Relaxed structures: Im-3m Nb(110) on Cmce LaOS(110)

11 cells of Nb(110) on 2 of LaOS(110), with [3-3-1] along [1-10]; the film is strained by +2.4% and −0.9% in the plane and −1.3% along its normal. The learned potential PET-MAD placed the film on the substrate, for up to three pairs of terminations. DFT then relaxed up to 6 Å on each side of the interface, with the rest of the substrate held and the rest of the film rigid, and the same atoms of each slab alone.

The interface (La28Nb55O28S28), relaxed in r2SCAN+rVV10:
139
Lattice="0 7.23 0 -11.8452 0 0 0 0 43.2" pbc="T T F"
S -8.017 0.259 7.255
S -2.094 0.259 7.255
La -11.835 5.305 7.592
La -5.913 5.305 7.592
O -7.3 3.823 8.249
O -1.377 3.823 8.249
O -10.489 3.751 8.317
O -4.566 3.751 8.317
S -9.521 7.078 8.682
S -3.599 7.078 8.682
La -5.96 2.023 9.02
La -0.038 2.023 9.02
La -8.891 4.139 9.931
La -2.968 4.139 9.931
S -6.635 6.43 10.183
S -0.712 6.43 10.183
O -7.408 2.459 10.807
O -1.486 2.459 10.807
O -10.376 2.421 10.878
O -4.453 2.421 10.878
S -11.066 5.774 11.521
S -5.143 5.774 11.521
La -8.893 0.781 11.705
La -2.97 0.781 11.705
La -5.923 2.924 12.662
La 0 2.924 12.662
S -8.143 5.163 12.858
S -2.221 5.163 12.858
O -7.403 1.258 13.503
O -1.481 1.258 13.503
O -10.364 1.231 13.562
O -4.442 1.231 13.562
S -9.624 4.556 14.207
S -3.702 4.556 14.207
La -5.923 6.795 14.402
La 0 6.795 14.402
La -8.884 1.709 15.366
La -2.961 1.709 15.366
S -6.663 3.948 15.561
S -0.741 3.948 15.561
O -7.403 0.043 16.206
O -1.481 0.043 16.206
O -10.364 0.016 16.265
O -4.442 0.016 16.265
S -11.104 3.342 16.91
S -5.182 3.342 16.91
La -8.884 5.58 17.105
La -2.961 5.58 17.105
La -5.923 0.494 18.069
La 0 0.494 18.069
S -8.143 2.733 18.264
S -2.221 2.733 18.264
O -7.403 6.058 18.909
O -1.481 6.058 18.909
O -10.364 6.032 18.968
O -4.442 6.032 18.968
S -9.624 2.127 19.613
S -3.702 2.127 19.613
La -5.923 4.365 19.808
La 0 4.365 19.808
La -8.834 6.438 20.839
La -2.979 6.55 20.767
S -0.736 1.59 20.92
S -6.643 1.889 21.52
O -7.593 4.471 21.51
O -1.529 4.887 21.599
S -5.789 7.212 21.551
O -4.462 4.734 21.654
O -10.488 4.897 21.73
S -11.079 0.982 22.269
La -2.96 3.245 22.52
La -9.208 3.292 22.79
La -6.067 4.6 23.441
La -0.208 5.624 23.478
S -2.675 0.495 23.663
S -8.191 6.299 23.962
La -6.065 1.003 24.308
O -4.609 2.864 24.417
O -1.752 4.136 24.413
O -7.521 3.028 24.545
O -10.747 3.897 24.602
La -0.548 2.08 24.658
S -4.099 5.619 25.18
S -10.457 0.123 25.288
Nb -4.309 2.926 26.421
Nb -7.564 3.446 26.536
Nb -2.106 4.761 26.485
Nb -8.579 6.178 26.536
Nb -3.215 0.264 26.577
Nb -10.723 4.19 26.638
Nb -9.723 1.643 27.046
Nb -5.566 5.503 27.024
Nb -0.136 6.697 27.043
Nb -6.436 0.987 27.192
Nb -1.125 2.228 27.264
Nb -4.853 0.541 29.134
Nb -5.951 3.259 29.121
Nb -3.825 5.145 29.117
Nb -10.255 6.454 29.137
Nb -8.12 1.256 29.217
Nb -2.782 2.568 29.183
Nb -9.19 3.898 29.155
Nb -0.592 4.517 29.175
Nb -7.104 5.791 29.186
Nb -1.73 7.108 29.174
Nb -11.319 1.886 29.261
Nb -3.279 0.232 31.44
Nb -6.509 0.889 31.44
Nb -9.74 1.546 31.44
Nb -1.125 2.203 31.44
Nb -4.356 2.861 31.44
Nb -7.586 3.518 31.44
Nb -10.817 4.175 31.44
Nb -2.202 4.832 31.44
Nb -5.433 5.49 31.44
Nb -8.663 6.147 31.44
Nb -0.048 6.804 31.44
Nb -4.891 0.562 33.761
Nb -8.121 1.219 33.761
Nb -11.352 1.876 33.761
Nb -2.737 2.534 33.761
Nb -5.968 3.191 33.761
Nb -9.198 3.848 33.761
Nb -0.584 4.505 33.761
Nb -3.814 5.163 33.761
Nb -7.045 5.82 33.761
Nb -10.275 6.477 33.761
Nb -1.66 7.135 33.761
Nb -3.269 0.232 35.961
Nb -6.499 0.889 35.961
Nb -9.73 1.547 35.961
Nb -1.115 2.204 35.961
Nb -4.346 2.861 35.961
Nb -7.576 3.518 35.961
Nb -10.807 4.176 35.961
Nb -2.192 4.833 35.961
Nb -5.423 5.49 35.961
Nb -8.653 6.148 35.961
Nb -0.038 6.805 35.961

The strained slab of Im-3m Nb(110) alone (Nb55), relaxed in r2SCAN+rVV10:
55
Lattice="0 7.23 0 -11.8452 0 0 0 0 22.4" pbc="T T F"
Nb -3.302 0.192 6.685
Nb -6.532 0.852 6.682
Nb -9.76 1.511 6.683
Nb -1.146 2.167 6.682
Nb -4.377 2.826 6.68
Nb -7.61 3.485 6.681
Nb -10.839 4.137 6.679
Nb -2.228 4.789 6.682
Nb -5.458 5.453 6.682
Nb -8.686 6.111 6.678
Nb -0.071 6.764 6.683
Nb -4.908 0.521 8.882
Nb -8.139 1.178 8.881
Nb -11.368 1.835 8.881
Nb -2.754 2.491 8.882
Nb -5.985 3.151 8.881
Nb -9.215 3.808 8.881
Nb -0.6 4.463 8.881
Nb -3.831 5.12 8.882
Nb -7.061 5.779 8.882
Nb -10.291 6.436 8.88
Nb -1.677 7.092 8.882
Nb -3.287 0.188 11.2
Nb -6.518 0.846 11.2
Nb -9.748 1.503 11.2
Nb -1.134 2.16 11.2
Nb -4.364 2.817 11.2
Nb -7.595 3.475 11.2
Nb -10.825 4.132 11.2
Nb -2.211 4.789 11.2
Nb -5.441 5.447 11.2
Nb -8.671 6.104 11.2
Nb -0.057 6.761 11.2
Nb -4.899 0.519 13.521
Nb -8.13 1.176 13.521
Nb -11.36 1.833 13.521
Nb -2.746 2.49 13.521
Nb -5.976 3.148 13.521
Nb -9.207 3.805 13.521
Nb -0.592 4.462 13.521
Nb -3.822 5.12 13.521
Nb -7.053 5.777 13.521
Nb -10.283 6.434 13.521
Nb -1.669 7.091 13.521
Nb -3.277 0.189 15.722
Nb -6.508 0.846 15.722
Nb -9.738 1.504 15.722
Nb -1.124 2.161 15.722
Nb -4.354 2.818 15.722
Nb -7.585 3.475 15.722
Nb -10.815 4.133 15.722
Nb -2.2 4.79 15.722
Nb -5.431 5.447 15.722
Nb -8.661 6.104 15.722
Nb -0.047 6.762 15.722
